Relaxed point defects in Ca2ZrO4 (Pbam)

Each is one defect in a periodic cell, named by the atoms that it adds and removes. Nearby atoms may have rearranged, and its site needn't be the most stable one. Unless it was free, the lattice is the bulk crystal's, which may come from another functional.

One interstitial Ni atom (Ca24NiO48Zr12), loosely relaxed in r2SCAN:
85
Lattice="5.7163 -9.8525 0 5.7163 9.8525 0 5.7163 0 9.8665" pbc="T T T"
O 4.181 -5.349 0.005
O 7.266 -4.483 0.007
Ca 5.306 -3.149 0.004
Ca 2.453 -1.678 0.037
O 7.031 0.426 0.005
O 7.807 -6.865 1.645
Zr 8.56 -4.914 1.644
O 3.621 -2.987 1.644
O 9.373 -3.008 1.644
O 6.488 -1.922 1.643
Zr 11.106 -0.244 1.643
Zr 5.711 0.005 1.644
Ni 1.634 0.917 1.646
O 10.578 1.82 1.645
O 4.984 1.948 1.644
O 7.805 3.015 1.644
Zr 8.576 4.938 1.639
O 6.419 7.831 1.644
Ca 6.083 -6.747 3.303
O 9.869 -5.39 3.295
O 7.265 -4.484 3.28
Ca 11.057 -3.224 3.329
Ca 5.307 -3.148 3.283
Ca 8.15 -1.815 3.306
O 4.43 -0.409 3.303
O 7.033 0.426 3.282
Ca 8.94 1.767 3.31
Ca 6.146 3.163 3.29
O 9.891 4.506 3.283
O 7.263 5.318 3.29
Ca 8.17 8.175 3.251
O 10.044 -0.468 3.38
O 12.764 0.512 3.45
Ca 3.366 1.882 3.355
Zr 8.555 -4.911 4.947
O 9.359 -3.014 4.941
O 6.502 -1.93 4.938
O 12.217 -1.915 4.923
Zr 5.73 -0.005 4.922
O 10.627 1.927 4.95
O 7.794 3.02 4.946
Zr 8.582 4.939 4.935
O 9.351 6.86 4.913
O 7.782 -6.824 4.95
Zr 11.455 0.018 4.981
O 4.973 1.934 4.964
O 4.412 -0.431 6.546
Ca 8.956 -8.086 6.58
O 9.882 -5.331 6.579
O 7.261 -4.477 6.589
Ca 11.04 -3.131 6.584
Ca 8.195 -1.769 6.589
Ca 13.911 -1.77 6.565
O 10.127 -0.43 6.608
O 7.045 0.415 6.557
O 12.763 0.416 6.597
Ca 8.955 1.766 6.576
Ca 6.096 3.184 6.576
Ca 11.814 3.183 6.579
O 9.886 4.519 6.577
O 7.256 5.377 6.568
Ca 11.041 6.719 6.571
O 10.628 -7.926 8.205
Zr 8.583 -4.913 8.228
O 9.35 -2.992 8.241
O 6.501 -1.916 8.231
O 12.218 -1.928 8.217
Zr 5.739 0.017 8.176
Zr 11.444 -0.003 8.231
O 10.689 1.935 8.191
O 7.782 3.029 8.204
O 13.511 3.02 8.209
Zr 8.554 4.942 8.203
O 9.359 6.839 8.213
O 7.044 0.513 9.709
Ca 13.867 -1.816 9.849
O 15.757 -0.467 9.774
Ca 14.656 1.768 9.844
Ca 9.082 1.885 9.801
Ca 11.055 6.63 9.825
Ca 11.801 -6.75 9.852
O 10.146 -0.408 9.851
Ca 11.863 3.165 9.865
O 9.867 4.461 9.858
O 12.973 5.32 9.864

One interstitial Ni atom (Ca24NiO48Zr12, charge +1, atomic moments summing to 1 μB), loosely relaxed in r2SCAN:
85
Lattice="5.7163 -9.8525 0 5.7163 9.8525 0 5.7163 0 9.8665" pbc="T T T"
Ca 6.097 -6.696 0.009
Ca 5.343 -3.157 0.009
O 4.297 -0.362 0.104
O 1.431 0.365 0.104
O 7.773 -6.796 1.645
Zr 8.548 -4.887 1.648
O 3.666 -3.054 1.643
O 9.347 -2.986 1.644
O 6.499 -1.881 1.643
Zr 11.4 -0.058 1.639
Ni 2.862 0.001 1.643
Zr 5.756 0.061 1.648
O 10.656 1.883 1.644
O 5.005 2.001 1.643
O 7.808 2.988 1.643
Zr 8.607 4.888 1.641
O 6.434 7.855 1.644
O 4.293 -0.363 3.185
O 12.858 0.364 3.184
Ca 6.095 -6.692 3.279
O 9.863 -5.372 3.295
O 7.256 -4.475 3.295
Ca 5.342 -3.154 3.279
Ca 11.016 -3.184 3.298
Ca 8.178 -1.759 3.291
O 10.144 -0.434 3.312
O 7.017 0.437 3.312
Ca 8.978 1.762 3.291
Ca 3.313 1.971 3.324
Ca 6.141 3.183 3.299
O 9.894 4.48 3.296
O 7.298 5.372 3.296
Ca 8.128 7.883 3.325
O 7.772 -6.832 4.946
Zr 8.552 -4.904 4.944
O 9.35 -2.999 4.935
O 6.479 -1.906 4.92
Zr 5.706 0.007 4.933
Zr 11.452 -0.005 4.941
O 10.676 1.908 4.92
O 7.806 3.002 4.936
O 9.384 6.834 4.947
O 12.21 -1.922 4.951
O 4.946 1.925 4.953
Zr 8.604 4.906 4.953
Ca 8.963 -8.077 6.589
O 9.886 -5.359 6.565
O 7.27 -4.491 6.588
Ca 11.051 -3.158 6.575
Ca 8.193 -1.772 6.566
Ca 13.909 -1.772 6.588
O 4.422 -0.42 6.603
O 10.132 -0.42 6.55
O 7.017 0.422 6.551
O 12.739 0.423 6.604
Ca 8.962 1.774 6.566
Ca 6.103 3.164 6.576
Ca 11.82 3.161 6.579
O 9.891 4.491 6.59
O 7.264 5.364 6.566
Ca 11.053 6.69 6.579
O 10.676 -7.945 8.235
Zr 8.604 -4.946 8.21
O 9.383 -3.018 8.208
O 6.494 -1.923 8.201
O 12.195 -1.905 8.235
Zr 5.735 -0.007 8.22
Zr 11.419 0.008 8.211
O 10.661 1.926 8.203
O 7.772 3.021 8.208
O 13.522 3.002 8.219
Zr 8.552 4.949 8.203
O 9.349 6.853 8.218
Ca 8.127 -1.969 9.83
O 15.855 -0.435 9.841
O 12.727 0.437 9.842
Ca 9.028 1.972 9.83
O 9.899 -5.375 9.859
O 12.976 -4.477 9.86
Ca 13.893 -1.76 9.863
Ca 14.694 1.761 9.864
Ca 11.856 3.187 9.856
O 9.858 4.483 9.86
O 13.009 5.374 9.86
Ca 11.015 6.671 9.856

One interstitial Ni atom (Ca24NiO48Zr12, charge +3, atomic moments summing to 1 μB), loosely relaxed in r2SCAN:
85
Lattice="5.7163 -9.8525 0 5.7163 9.8525 0 5.7163 0 9.8665" pbc="T T T"
O 4.039 -5.332 0.023
Ca 2.501 -1.764 0.027
Ca 8.209 -1.804 0.007
O 4.497 -0.494 0.016
O 10.163 -0.471 0.005
O 1.387 0.402 0.024
O 7.075 0.46 0.014
Ca 3.39 1.701 0.017
Ca 9.03 1.867 0.022
Ca 6.13 3.128 0.023
O 4.165 4.462 0.042
O 7.188 5.338 0.037
Ca 5.333 6.681 0.034
Ni 6.472 -7.55 0.142
Ca 5.287 -2.893 0.084
O 7.659 -6.928 1.473
O 10.89 1.925 1.476
Zr 8.513 -4.889 1.63
O 3.638 -3.008 1.691
O 9.361 -3.047 1.667
O 6.551 -1.9 1.702
Zr 11.418 -0.143 1.704
Zr 5.804 0.025 1.666
O 4.943 1.904 1.669
O 7.822 2.99 1.669
Zr 8.564 4.932 1.685
O 6.53 7.878 1.653
Ca 6.087 -6.667 3.247
O 9.836 -5.422 3.251
O 7.262 -4.55 3.295
Ca 5.339 -3.177 3.321
Ca 11.058 -3.221 3.309
Ca 8.211 -1.788 3.328
O 4.433 -0.45 3.299
O 10.12 -0.409 3.269
O 7.045 0.428 3.341
O 12.76 0.368 3.272
Ca 3.234 1.721 3.279
Ca 8.966 1.773 3.296
Ca 6.091 3.144 3.276
O 9.851 4.477 3.323
Ca 8.214 8.063 3.322
O 7.238 5.315 3.352
O 7.799 -6.885 4.916
Zr 8.618 -4.991 4.926
O 9.381 -3.067 4.945
O 12.243 -1.93 4.947
Zr 5.7 -0.047 4.91
Zr 11.489 0.005 4.945
O 4.911 1.887 4.918
O 10.662 1.898 4.907
O 7.847 2.948 4.922
O 6.512 -1.929 4.973
Zr 8.545 4.903 4.96
O 9.359 6.806 4.992
Ca 6.238 2.841 6.436
O 7.244 -4.53 6.541
Ca 11.826 3.125 6.546
Ca 8.957 -8.015 6.589
Ca 11.059 -3.085 6.551
Ca 8.23 -1.765 6.573
Ca 13.947 -1.732 6.593
O 10.167 -0.436 6.58
O 7.004 0.489 6.602
O 12.776 0.461 6.566
Ca 9.041 1.687 6.564
O 9.874 4.428 6.609
Ca 11.074 6.648 6.565
O 9.897 -5.455 6.695
O 4.402 -0.35 6.657
O 7.199 5.166 6.711
Zr 8.393 -4.854 8.24
O 9.391 -3.033 8.226
O 6.55 -1.937 8.232
O 12.258 -1.896 8.207
Zr 5.722 -0.099 8.228
Zr 11.516 0.021 8.235
O 10.648 1.918 8.214
O 13.512 3.013 8.233
O 9.408 6.8 8.216
Zr 8.711 4.913 8.255
O 10.928 -7.836 8.519
Ca 11.44 -5.473 8.556
O 7.627 2.974 8.562
O 13.012 -4.324 9.829

One interstitial F atom (Ca24FO48Zr12, charge +1), loosely relaxed in r2SCAN:
85
Lattice="5.7163 -9.8525 0 5.7163 9.8525 0 5.7163 0 9.8665" pbc="T T T"
Ca 6.077 -6.639 0.032
O 4.16 -5.359 0.024
O 7.262 -4.453 0.041
Ca 5.329 -3.141 0.023
Ca 2.468 -1.817 0.016
Ca 8.18 -1.789 0.034
O 4.39 -0.425 0.005
O 10.15 -0.436 0.021
O 7.033 0.42 0.027
Ca 8.96 1.781 0.029
Ca 6.103 3.171 0.022
O 4.155 4.497 0.025
O 7.268 5.361 0.024
Ca 5.32 6.671 0.039
F 1.373 0.405 0.259
O 7.765 -6.84 1.643
Zr 5.722 0.012 1.607
O 4.904 1.916 1.647
Zr 8.566 -4.924 1.671
O 3.638 -3.011 1.657
O 9.356 -3 1.687
O 6.485 -1.911 1.678
O 10.634 1.887 1.668
O 7.778 3.003 1.672
Zr 8.567 4.921 1.671
O 6.477 7.94 1.663
Zr 11.292 -0.062 1.811
Ca 6.087 -6.707 3.308
O 9.877 -5.37 3.311
O 7.262 -4.486 3.321
Ca 5.319 -3.18 3.299
Ca 11.036 -3.187 3.331
Ca 8.155 -1.806 3.34
O 4.355 -0.44 3.284
O 6.972 0.432 3.306
O 12.701 0.417 3.3
Ca 3.204 1.783 3.279
Ca 8.923 1.786 3.342
Ca 6.083 3.143 3.307
O 9.882 4.495 3.307
O 7.263 5.376 3.304
Ca 8.16 8.051 3.296
O 10.061 -0.438 3.364
Zr 5.603 -0.049 4.825
O 7.782 -6.858 4.948
O 12.221 -1.915 4.946
O 4.912 1.888 4.947
O 7.772 3.043 4.942
Zr 8.562 4.947 4.949
O 9.379 6.857 4.949
Zr 8.572 -4.939 4.957
O 9.357 -3.027 4.968
O 6.499 -1.89 5
Zr 11.465 0.016 5.015
O 10.654 1.922 4.953
O 7.024 0.684 6.454
Ca 8.967 -8.053 6.602
O 9.879 -5.385 6.606
O 7.262 -4.516 6.601
Ca 11.047 -3.142 6.599
Ca 8.216 -1.775 6.632
Ca 13.901 -1.796 6.597
O 10.183 -0.472 6.589
O 4.411 -0.441 6.609
O 12.769 0.432 6.606
Ca 9.025 1.906 6.613
Ca 6.105 3.145 6.596
Ca 11.838 3.17 6.601
O 9.861 4.473 6.606
O 7.268 5.394 6.591
Ca 11.053 6.663 6.604
O 7.677 0.303 7.731
Zr 8.574 -4.933 8.244
O 9.361 -3.013 8.248
Zr 5.61 -0.078 8.224
Zr 11.422 -0.012 8.235
O 10.677 1.929 8.249
O 9.363 6.868 8.248
O 10.69 -7.975 8.279
O 6.447 -1.966 8.267
O 12.226 -1.916 8.251
O 13.515 3.003 8.251
O 7.752 3.074 8.266
Zr 8.556 4.963 8.251
Ca 8.967 1.808 9.832

One interstitial F atom (Ca24FO48Zr12, charge +3), loosely relaxed in r2SCAN:
85
Lattice="5.7163 -9.8525 0 5.7163 9.8525 0 5.7163 0 9.8665" pbc="T T T"
Ca 6.064 -6.671 0.046
O 4.152 -5.373 0.038
O 7.259 -4.469 0.029
Ca 5.323 -3.167 0.031
Ca 2.483 -1.808 0.026
O 4.367 -0.401 0.004
O 7.019 0.425 0.038
Ca 6.099 3.192 0.037
O 4.145 4.493 0.026
O 7.266 5.378 0.031
Ca 8.144 -1.803 0.062
O 10.062 -0.442 0.085
F 1.282 0.461 0.118
Ca 8.919 1.81 0.059
Ca 5.332 6.663 0.07
O 7.756 -6.843 1.648
Zr 5.703 0.022 1.604
O 6.481 7.971 1.65
Zr 8.555 -4.929 1.686
O 3.634 -3.016 1.671
O 9.355 -3.011 1.689
O 6.465 -1.909 1.683
O 4.899 1.929 1.658
O 10.616 1.892 1.681
O 7.761 3.011 1.699
Zr 8.56 4.918 1.678
Zr 11.304 -0.033 1.844
Ca 6.07 -6.692 3.317
O 9.863 -5.375 3.319
O 7.26 -4.482 3.324
Ca 5.317 -3.197 3.295
Ca 11.03 -3.178 3.338
Ca 8.146 -1.786 3.34
O 4.315 -0.43 3.255
O 6.927 0.438 3.312
O 12.696 0.431 3.31
Ca 3.187 1.801 3.291
Ca 6.067 3.143 3.32
O 9.859 4.498 3.333
O 7.257 5.377 3.326
Ca 8.143 8.055 3.298
O 10.059 -0.431 3.374
Ca 8.902 1.767 3.367
Zr 5.537 -0.054 4.795
O 7.774 -6.84 4.96
Zr 8.567 -4.928 4.966
O 9.355 -3.012 4.968
O 6.478 -1.889 5
O 12.215 -1.909 4.96
Zr 11.451 0.019 5.031
O 4.907 1.883 4.981
O 10.665 1.933 4.957
O 7.754 3.044 4.981
Zr 8.557 4.966 4.964
O 9.377 6.862 4.962
O 7.342 0.524 6.089
Ca 8.945 -8.041 6.609
O 9.873 -5.369 6.613
O 7.268 -4.48 6.618
Ca 11.047 -3.145 6.611
Ca 8.235 -1.792 6.616
Ca 13.877 -1.787 6.606
O 4.405 -0.439 6.61
O 10.16 -0.443 6.618
O 12.763 0.431 6.614
Ca 9.105 1.979 6.619
Ca 6.069 3.201 6.614
Ca 11.851 3.2 6.612
O 9.856 4.478 6.618
O 7.267 5.399 6.619
Ca 11.066 6.67 6.605
O 7.422 0.514 7.475
Zr 11.425 0 8.247
O 10.667 -7.988 8.262
Zr 8.578 -4.926 8.26
O 9.366 -3.009 8.259
O 6.503 -1.863 8.26
O 12.223 -1.914 8.264
Zr 5.436 -0.105 8.311
O 10.689 1.944 8.271
O 13.505 3.019 8.26
O 7.757 3.052 8.271
Zr 8.566 4.979 8.259
O 9.392 6.875 8.265
Ca 8.98 1.82 9.865

One interstitial F atom (Ca24FO48Zr12, atomic moments summing to 0.9 μB), loosely relaxed in r2SCAN:
85
Lattice="5.7163 -9.8525 0 5.7163 9.8525 0 5.7163 0 9.8665" pbc="T T T"
Ca 6.079 -6.648 0.044
O 4.156 -5.358 0.017
O 7.253 -4.47 0.031
Ca 5.327 -3.135 0.021
Ca 8.202 -1.766 0.019
O 4.434 -0.457 0.024
O 10.187 -0.419 0.004
O 7.048 0.421 0.018
Ca 8.974 1.772 0.013
Ca 6.098 3.162 0.016
O 4.153 4.505 0.013
O 7.251 5.347 0.014
Ca 5.319 6.699 0.017
F 1.304 0.565 0.395
O 3.628 -3.011 1.643
Zr 5.729 0.013 1.633
O 4.905 1.918 1.635
O 6.484 7.954 1.647
O 7.764 -6.823 1.653
Zr 8.565 -4.92 1.659
O 9.362 -2.988 1.679
O 6.498 -1.915 1.666
O 10.597 1.891 1.695
O 7.769 3.004 1.665
Zr 8.557 4.923 1.658
Zr 11.239 -0.076 1.794
Ca 6.076 -6.715 3.309
O 9.873 -5.355 3.304
O 7.26 -4.483 3.312
Ca 5.311 -3.172 3.292
Ca 11.035 -3.184 3.328
Ca 8.145 -1.816 3.338
O 4.356 -0.432 3.255
O 6.988 0.431 3.289
O 12.683 0.425 3.303
Ca 3.196 1.769 3.268
Ca 6.071 3.146 3.299
O 9.873 4.499 3.306
O 7.256 5.371 3.297
Ca 8.16 8.069 3.275
O 10.044 -0.444 3.385
Ca 8.909 1.79 3.354
O 7.763 -6.854 4.944
O 12.228 -1.915 4.937
Zr 5.626 -0.031 4.872
O 4.871 1.908 4.916
O 7.762 3.039 4.946
O 9.358 6.862 4.939
Zr 8.557 -4.934 4.958
O 9.351 -3.025 4.965
O 6.475 -1.921 4.956
Zr 11.48 0.023 5.008
O 10.628 1.913 4.974
Zr 8.56 4.94 4.955
O 6.962 0.55 6.376
Ca 8.972 -8.056 6.602
O 9.87 -5.38 6.6
O 7.247 -4.522 6.598
Ca 11.037 -3.121 6.592
Ca 13.917 -1.777 6.595
Ca 8.204 -1.706 6.625
O 10.215 -0.503 6.58
O 4.445 -0.428 6.626
O 12.782 0.429 6.607
Ca 8.942 1.763 6.64
Ca 6.098 3.145 6.575
Ca 11.805 3.164 6.6
O 9.868 4.509 6.6
O 7.251 5.383 6.585
Ca 11.045 6.688 6.595
Zr 8.561 -4.927 8.236
O 9.353 -3.008 8.238
O 6.422 -1.971 8.25
O 12.235 -1.919 8.247
Zr 5.798 0 8.175
Zr 11.428 -0.017 8.246
O 7.984 0.152 8.168
O 10.671 1.916 8.236
O 13.511 3.002 8.245
Zr 8.552 4.95 8.237
O 9.339 6.858 8.241
O 10.703 -7.955 8.269
O 7.741 3.056 8.254
Ca 8.196 -1.765 9.835
Ca 8.961 1.783 9.815

One interstitial F atom (Ca24FO48Zr12, charge +2, atomic moments summing to 0.9 μB), loosely relaxed in r2SCAN:
85
Lattice="5.7163 -9.8525 0 5.7163 9.8525 0 5.7163 0 9.8665" pbc="T T T"
Ca 6.072 -6.663 0.04
O 4.156 -5.373 0.038
O 7.262 -4.458 0.038
Ca 5.321 -3.162 0.033
Ca 2.483 -1.814 0.034
O 4.363 -0.393 0.004
O 7.02 0.423 0.038
Ca 3.268 1.834 0
Ca 6.098 3.19 0.038
O 4.149 4.5 0.03
O 7.265 5.374 0.032
Ca 8.139 -1.815 0.062
O 10.053 -0.44 0.092
F 1.288 0.452 0.112
Ca 8.923 1.814 0.063
Ca 5.328 6.662 0.064
O 7.755 -6.842 1.649
Zr 5.706 0.02 1.602
O 6.475 7.972 1.647
Zr 8.56 -4.924 1.684
O 3.634 -3.016 1.668
O 9.357 -3.008 1.695
O 6.461 -1.908 1.688
O 4.901 1.929 1.663
O 10.623 1.894 1.676
O 7.763 3.01 1.697
Zr 8.562 4.922 1.683
Zr 11.301 -0.035 1.849
O 4.3 -0.428 3.245
Ca 6.073 -6.692 3.318
O 9.869 -5.373 3.321
O 7.258 -4.483 3.326
Ca 5.313 -3.193 3.299
Ca 11.028 -3.178 3.34
Ca 8.143 -1.796 3.338
O 6.933 0.434 3.316
O 12.693 0.431 3.313
Ca 3.19 1.804 3.29
Ca 6.072 3.141 3.323
O 9.866 4.502 3.329
O 7.258 5.385 3.318
Ca 8.137 8.042 3.299
O 10.056 -0.428 3.376
Ca 8.904 1.781 3.37
Zr 5.527 -0.069 4.779
O 7.777 -6.841 4.96
Zr 8.57 -4.929 4.958
O 9.357 -3.015 4.969
O 6.48 -1.887 5.001
O 12.206 -1.907 4.958
Zr 11.45 0.019 5.04
O 4.912 1.875 4.984
O 10.667 1.935 4.957
O 7.754 3.049 4.983
Zr 8.553 4.964 4.959
O 9.374 6.867 4.964
O 7.349 0.516 6.091
Ca 8.945 -8.037 6.605
O 9.872 -5.368 6.614
O 7.272 -4.485 6.617
Ca 11.047 -3.141 6.613
Ca 8.237 -1.826 6.61
Ca 13.874 -1.8 6.606
O 4.4 -0.436 6.606
O 10.153 -0.441 6.621
O 12.763 0.429 6.616
Ca 9.109 1.999 6.618
Ca 6.077 3.206 6.611
Ca 11.854 3.2 6.615
O 9.862 4.485 6.616
O 7.268 5.409 6.616
Ca 11.061 6.672 6.604
O 7.423 0.503 7.473
Zr 11.422 0 8.248
O 10.675 -8 8.26
Zr 8.579 -4.924 8.265
O 9.366 -3.007 8.26
O 6.505 -1.865 8.26
O 12.215 -1.911 8.266
Zr 5.42 -0.129 8.313
O 10.691 1.947 8.27
O 13.512 3.016 8.262
O 7.758 3.058 8.263
Zr 8.561 4.977 8.265
O 9.391 6.884 8.261

One interstitial F atom (Ca64FO128Zr32, charge -1), relaxed in r2SCAN:
225
Lattice="11.4325 -9.8525 0 11.4325 9.8525 0 0 -9.8525 13.1554" pbc="T T T"
O 15.611 -5.354 0.004
Ca 11.061 -3.168 0
Ca 16.765 -3.158 0.003
Ca 13.912 -1.782 0.002
Ca 19.629 -1.764 0.011
Ca 2.502 -1.711 0.035
O 10.133 -0.433 0.005
O 15.83 -0.428 0.003
O 21.544 -0.428 0.015
O 7.062 0.425 0.006
O 12.752 0.429 0.003
O 18.449 0.435 0.002
Ca 3.222 1.691 0.039
Ca 8.961 1.777 0.008
Ca 14.67 1.782 0.001
Ca 20.386 1.766 0.004
Ca 6.091 3.136 0.005
Ca 11.816 3.163 0.004
Ca 17.526 3.162 0
O 9.883 4.497 0.001
O 7.261 5.354 0
O 12.974 5.361 0.005
Ca 11.052 6.733 0.01
Zr 11.562 -9.776 1.645
O 10.63 -7.926 1.645
O 13.494 -6.851 1.644
O 7.773 -6.841 1.645
Zr 8.579 -4.931 1.645
Zr 14.291 -4.942 1.644
O 3.658 -3.004 1.645
O 9.384 -3.019 1.644
O 15.08 -3.016 1.644
O 20.784 -3.016 1.645
O 6.541 -1.933 1.645
O 12.229 -1.922 1.644
O 17.934 -1.913 1.644
F 2.717 -0.002 1.644
Zr 5.708 -0.039 1.644
Zr 11.443 -0.003 1.644
Zr 17.14 0.004 1.644
O 4.954 1.886 1.645
O 10.65 1.917 1.645
O 16.352 1.923 1.645
O 7.785 3.01 1.644
O 13.501 3.017 1.645
Zr 8.572 4.927 1.645
Zr 14.292 4.94 1.645
O 12.182 7.959 1.645
Ca 14.654 -8.161 3.25
O 10.112 -10.281 3.275
Ca 8.954 -8.087 3.286
Ca 6.094 -6.691 3.29
Ca 11.816 -6.746 3.316
Ca 17.524 -6.716 3.284
O 9.884 -5.367 3.293
O 15.611 -5.353 3.285
O 4.165 -5.348 3.292
O 7.27 -4.49 3.292
O 12.987 -4.504 3.291
O 18.693 -4.499 3.289
Ca 11.061 -3.168 3.289
Ca 16.765 -3.158 3.285
Ca 5.34 -3.117 3.303
Ca 8.21 -1.779 3.292
Ca 13.911 -1.782 3.287
Ca 19.629 -1.764 3.279
Ca 2.501 -1.71 3.255
O 10.133 -0.433 3.284
O 15.83 -0.428 3.286
O 7.061 0.425 3.282
O 12.752 0.428 3.285
O 18.449 0.435 3.286
Ca 8.961 1.777 3.281
Ca 14.67 1.781 3.288
Ca 11.816 3.163 3.286
O 9.883 4.497 3.289
O 12.973 5.361 3.284
Ca 11.052 6.733 3.28
O 12.594 -9.255 3.438
O 4.537 -0.538 3.373
O 12.222 -11.753 4.928
Zr 11.348 -9.863 4.946
O 16.36 -7.951 4.924
O 4.917 -7.933 4.932
O 7.764 -6.838 4.937
O 13.51 -6.844 4.944
Zr 2.852 -4.91 4.929
Zr 8.576 -4.932 4.934
Zr 14.297 -4.941 4.928
Zr 20.005 -4.923 4.928
O 3.645 -3.003 4.936
O 9.382 -3.019 4.935
O 15.084 -3.012 4.932
O 20.798 -3.003 4.932
O 12.229 -1.92 4.929
O 17.936 -1.915 4.924
Zr 5.772 0.003 4.944
Zr 11.438 -0.002 4.93
Zr 17.142 0.002 4.931
O 10.646 1.919 4.924
O 7.781 3.009 4.93
O 13.497 3.017 4.931
O 10.575 -7.927 4.981
O 6.556 -1.924 4.964
Ca 11.051 -13.004 6.576
Ca 8.18 -11.636 6.574
Ca 13.902 -11.611 6.568
O 10.076 -10.283 6.636
O 15.854 -10.288 6.585
O 7.014 -9.421 6.566
O 12.718 -9.418 6.602
Ca 8.934 -8.077 6.602
Ca 14.668 -8.092 6.565
Ca 6.089 -6.693 6.579
Ca 11.809 -6.717 6.583
Ca 17.527 -6.701 6.574
O 4.165 -5.35 6.575
O 9.883 -5.356 6.589
O 15.607 -5.353 6.583
O 21.316 -5.357 6.569
O 1.542 -4.493 6.58
O 7.265 -4.496 6.586
O 12.984 -4.496 6.577
O 18.696 -4.489 6.57
Ca 11.056 -3.157 6.577
Ca 16.761 -3.154 6.573
Ca 5.335 -3.14 6.58
Ca 8.207 -1.776 6.594
Ca 13.907 -1.78 6.576
O 10.126 -0.432 6.556
O 15.832 -0.431 6.574
O 7.057 0.432 6.619
O 12.748 0.43 6.568
Ca 8.963 1.781 6.568
Ca 14.67 1.779 6.577
Ca 11.816 3.156 6.572
O 9.37 -12.867 8.217
O 15.079 -12.858 8.221
O 12.222 -11.771 8.225
Zr 5.713 -9.854 8.219
Zr 17.146 -9.854 8.226
Zr 11.432 -9.849 8.23
O 4.92 -7.936 8.224
O 10.638 -7.929 8.242
O 16.352 -7.935 8.221
O 2.067 -6.842 8.22
O 7.772 -6.837 8.232
O 13.5 -6.841 8.224
O 19.204 -6.837 8.212
Zr 2.857 -4.924 8.223
Zr 8.573 -4.925 8.226
Zr 14.289 -4.924 8.222
Zr 20.005 -4.926 8.218
O 9.37 -3.014 8.228
O 15.079 -3.006 8.224
O 6.506 -1.921 8.233
O 12.222 -1.919 8.219
O 17.938 -1.921 8.211
Zr 11.432 0.003 8.215
O 10.637 1.922 8.203
O 7.058 -9.421 9.826
Ca 20.367 -8.077 9.843
O 10.077 -0.432 9.809
O 12.718 0.435 9.843
Ca 11.809 -16.57 9.861
O 9.883 -15.209 9.855
O 12.984 -14.349 9.868
Ca 11.056 -13.01 9.866
Ca 8.207 -11.628 9.85
Ca 13.907 -11.632 9.868
O 4.422 -10.288 9.861
O 10.126 -10.284 9.889
O 15.832 -10.283 9.872
O 12.748 -9.422 9.876
O 18.447 -9.421 9.878
Ca 3.236 -8.093 9.878
Ca 8.963 -8.071 9.876
Ca 14.67 -8.073 9.867
Ca 6.094 -6.701 9.871
Ca 11.817 -6.696 9.873
Ca 17.522 -6.694 9.866
O 4.175 -5.353 9.862
O 9.884 -5.357 9.875
O 15.598 -5.351 9.869
O 7.264 -4.489 9.875
O 12.974 -4.493 9.865
O 18.697 -4.497 9.859
Ca 5.328 -3.154 9.871
Ca 11.051 -3.152 9.869
Ca 16.768 -3.141 9.864
Ca 8.18 -1.784 9.871
Ca 13.901 -1.759 9.877
Zr 8.576 -14.784 11.511
Zr 14.298 -14.794 11.516
O 9.382 -12.871 11.509
O 15.084 -12.865 11.512
O 6.556 -11.777 11.48
O 12.229 -11.772 11.515
O 17.936 -11.768 11.519
Zr 5.772 -9.85 11.501
Zr 11.438 -9.854 11.515
Zr 17.142 -9.851 11.514
O 4.927 -7.951 11.52
O 10.646 -7.933 11.521
O 16.349 -7.933 11.513
O 22.007 -7.928 11.464
O 2.078 -6.844 11.5
O 7.781 -6.843 11.514
O 13.497 -6.835 11.514
O 19.196 -6.838 11.508
Zr 8.573 -4.923 11.517
Zr 14.285 -4.909 11.516
O 9.365 -3.003 11.514
O 15.078 -3.002 11.509
O 12.222 -1.901 11.518
Zr 11.347 -0.011 11.499
O 1.16 -9.254 13.007
Ca 11.817 -16.6 13.129
Ca 5.34 -12.969 13.142
O 4.537 -10.391 13.071
O 9.884 -15.221 13.151
O 12.987 -14.357 13.152
O 7.27 -14.343 13.153
Ca 8.211 -11.631 13.152
O 15.597 -5.349 13.153
